Relaxed structures: Pnma LaRhO3(001) on P31c Ge3N4(10-10)

1 cell of LaRhO3(001) on 1 of Ge3N4(10-10), with [100] along [0001]; the film is strained by +4.1% and +3.8% in the plane and −5.0% along its normal. The learned potential PET-MAD placed the film on the substrate, for up to three pairs of terminations. DFT then relaxed up to 6 Å on each side of the interface, with the rest of the substrate held and the rest of the film rigid, and the same atoms of each slab alone.

The interface (36 Ge, 16 La, 48 N, 48 O and 16 Rh atoms), relaxed in r2SCAN+rVV10:
164
Lattice="5.9356 0 0 0 8.2073 0 0 0 56" pbc="T T F"
Ge 5.858 0.799 7.228
N 1.714 1.063 7.374
N 2.252 4.078 7.583
N 0.108 7.285 7.81
N 4.511 1.734 7.858
Ge 2.747 2.467 7.922
N 3.145 6.63 8.2
Ge 1.814 7.738 8.469
Ge 2.812 4.948 9.046
Ge 4.748 6.827 9.032
Ge 4.685 1.698 9.771
N 4.598 5.161 9.758
N 3.068 2.528 9.872
N 1.698 0.004 10.244
N 0.208 2.604 10.279
N 4.726 8.18 10.279
N 1.564 5.278 10.422
Ge 1.727 1.727 10.825
Ge 5.91 4.372 10.758
Ge 1.751 6.816 11.407
Ge 4.731 7.851 12.051
N 0.26 6.886 12.468
N 3.227 6.915 12.485
N 5.563 4.104 12.582
N 1.616 1.777 12.654
N 4.583 1.226 12.973
Ge 5.935 2.436 13.262
Ge 5.935 5.526 13.687
Ge 2.967 1.423 13.847
Ge 2.967 6.54 14.272
N 1.616 5.329 14.562
N 4.583 5.88 14.88
N 2.595 0 14.952
N 0.26 2.811 15.049
N 3.227 2.782 15.066
Ge 1.762 3.767 15.52
Ge 4.73 2.712 16.129
Ge 2.967 0.245 16.736
Ge 4.73 5.831 16.712
N 4.583 1.101 17.003
N 1.767 4.104 17.321
N 4.735 4.104 17.321
N 0.26 6.717 17.338
N 3.227 6.717 17.304
N 1.616 1.101 17.639
Ge 5.935 0.245 17.906
Ge 1.762 5.831 17.93
Ge 1.762 2.712 18.513
Ge 4.73 3.767 19.122
N 0.26 2.782 19.576
N 3.227 2.811 19.593
N 5.563 0 19.69
N 1.616 5.88 19.762
N 4.583 5.329 20.08
Ge 5.935 6.54 20.37
Ge 5.935 1.423 20.794
Ge 2.967 5.526 20.955
Ge 2.967 2.436 21.38
N 1.616 1.226 21.669
N 4.583 1.777 21.987
N 2.595 4.104 22.059
N 0.26 6.915 22.157
N 3.227 6.886 22.174
Ge 1.763 7.856 22.618
Ge 4.722 6.835 23.239
Ge 4.744 1.775 23.829
Ge 2.966 4.349 23.849
N 4.556 5.236 24.119
N 4.694 0.033 24.428
N 3.208 2.605 24.365
N 1.756 8.172 24.411
N 0.191 2.679 24.594
Ge 1.72 1.729 24.882
N 1.691 5.138 24.881
Ge 5.851 4.607 25.283
Ge 1.716 6.791 25.673
Ge 4.778 7.696 26.181
N 0.068 6.443 26.355
N 1.651 1.697 26.738
N 5.217 3.974 26.889
N 3.069 7.219 26.937
Ge 0.027 2.41 27.232
N 4.76 0.956 27.432
Ge 2.895 0.751 27.623
O 0.66 6.815 28.898
O 0.51 2.841 28.981
La 5.234 5.03 29.062
O 2.427 0.658 29.368
Rh 2.395 6.728 29.713
Rh 2.37 2.801 29.834
La 5.818 0.595 29.913
O 2.807 4.75 29.928
O 4.296 7.094 30.593
O 4.191 2.305 30.658
O 1.319 2.204 31.4
O 1.423 7.09 31.414
O 5.723 4.696 31.642
La 2.993 0.577 32.163
Rh 5.477 2.714 32.225
Rh 5.514 6.684 32.223
La 2.148 4.715 32.357
O 5.354 0.592 32.658
O 3.714 3.1 33.229
O 3.73 6.318 33.215
O 0.741 3.066 33.912
O 0.749 6.336 33.907
O 2.364 0.6 34.424
La 5.093 4.704 34.741
Rh 2.532 2.652 34.876
Rh 2.534 6.754 34.877
La 5.909 0.599 35.012
O 2.703 4.704 35.329
O 4.32 2.236 35.845
O 4.326 7.165 35.84
O 1.349 2.231 36.525
O 1.361 7.167 36.533
O 5.671 4.703 37.044
La 2.941 0.601 37.361
Rh 5.502 2.649 37.497
Rh 5.501 6.757 37.495
La 2.125 4.705 37.632
O 5.332 0.6 37.949
O 3.709 3.062 38.46
O 3.714 6.34 38.464
O 0.749 6.336 39.147
O 0.741 3.066 39.151
O 2.364 0.6 39.663
La 5.093 4.704 39.98
Rh 2.532 2.652 40.115
Rh 2.534 6.754 40.116
La 5.909 0.599 40.251
O 2.703 4.704 40.568
O 4.32 2.236 41.084
O 4.326 7.165 41.079
O 1.349 2.231 41.765
O 1.361 7.167 41.773
O 5.671 4.703 42.284
La 2.941 0.601 42.6
Rh 5.502 2.649 42.736
Rh 5.501 6.757 42.735
La 2.125 4.705 42.871
O 5.332 0.6 43.188
O 3.709 3.062 43.699
O 3.714 6.34 43.703
O 0.745 3.075 44.392
O 0.752 6.326 44.389
O 2.374 0.601 44.909
La 5.142 4.704 45.233
Rh 2.527 2.657 45.375
Rh 2.531 6.748 45.377
La 0.037 0.599 45.531
O 2.754 4.704 45.83
O 4.33 2.249 46.178
O 4.35 7.128 46.166
O 1.354 2.295 47.042
O 1.359 7.111 47.043
Rh 5.367 2.699 47.802
O 5.833 4.705 47.75
Rh 5.367 6.704 47.806
La 2.98 0.603 47.955
O 5.293 0.599 48.11
La 2.412 4.707 48.126
O 3.636 2.846 48.752
O 3.636 6.568 48.754

The strained slab of Pnma LaRhO3(001) alone (16 La, 48 O and 16 Rh atoms), relaxed in r2SCAN+rVV10:
80
Lattice="5.9356 0 0 0 8.2073 0 0 0 33.6" pbc="T T F"
O 0.585 2.817 6.856
O 0.585 6.548 6.856
O 2.328 0.579 7.477
La 5.311 4.683 7.481
La 5.887 0.579 7.667
Rh 2.335 2.662 7.813
Rh 2.335 6.703 7.812
O 2.793 4.683 7.899
O 4.263 2.276 8.58
O 4.263 7.089 8.58
O 1.324 2.257 9.44
O 1.324 7.109 9.439
O 5.675 4.683 9.782
La 2.971 0.579 10.083
Rh 5.456 2.64 10.234
Rh 5.457 6.725 10.234
La 2.14 4.683 10.37
O 5.326 0.579 10.675
O 3.681 3.052 11.218
O 3.682 6.314 11.217
O 0.708 3.046 11.905
O 0.715 6.316 11.901
O 2.33 0.579 12.418
La 5.059 4.683 12.735
Rh 2.498 2.631 12.87
Rh 2.5 6.734 12.871
La 5.876 0.579 13.006
O 2.669 4.683 13.323
O 4.286 2.215 13.838
O 4.293 7.145 13.834
O 1.315 2.21 14.519
O 1.327 7.146 14.527
O 5.637 4.683 15.038
La 2.907 0.58 15.355
Rh 5.468 2.628 15.491
Rh 5.467 6.736 15.489
La 2.091 4.684 15.626
O 5.298 0.579 15.943
O 3.675 3.042 16.453
O 3.68 6.32 16.458
O 0.708 3.046 17.145
O 0.715 6.316 17.14
O 2.33 0.579 17.657
La 5.059 4.683 17.974
Rh 2.498 2.631 18.109
Rh 2.5 6.734 18.11
La 5.876 0.579 18.245
O 2.669 4.683 18.562
O 4.286 2.215 19.078
O 4.293 7.145 19.073
O 1.315 2.21 19.759
O 1.327 7.146 19.767
O 5.637 4.683 20.277
La 2.907 0.58 20.594
Rh 5.468 2.628 20.73
Rh 5.467 6.736 20.729
La 2.091 4.684 20.865
O 5.298 0.579 21.182
O 3.675 3.042 21.693
O 3.68 6.32 21.697
O 0.711 3.054 22.386
O 0.718 6.305 22.383
O 2.341 0.58 22.903
La 5.108 4.683 23.227
Rh 2.494 2.636 23.369
Rh 2.497 6.727 23.371
La 0.004 0.578 23.525
O 2.721 4.683 23.824
O 4.296 2.229 24.172
O 4.316 7.108 24.16
O 1.321 2.274 25.036
O 1.326 7.09 25.037
O 5.799 4.684 25.744
Rh 5.333 2.679 25.796
Rh 5.333 6.684 25.799
La 2.947 0.582 25.949
O 5.259 0.578 26.104
La 2.378 4.686 26.12
O 3.602 2.825 26.746
O 3.602 6.547 26.748
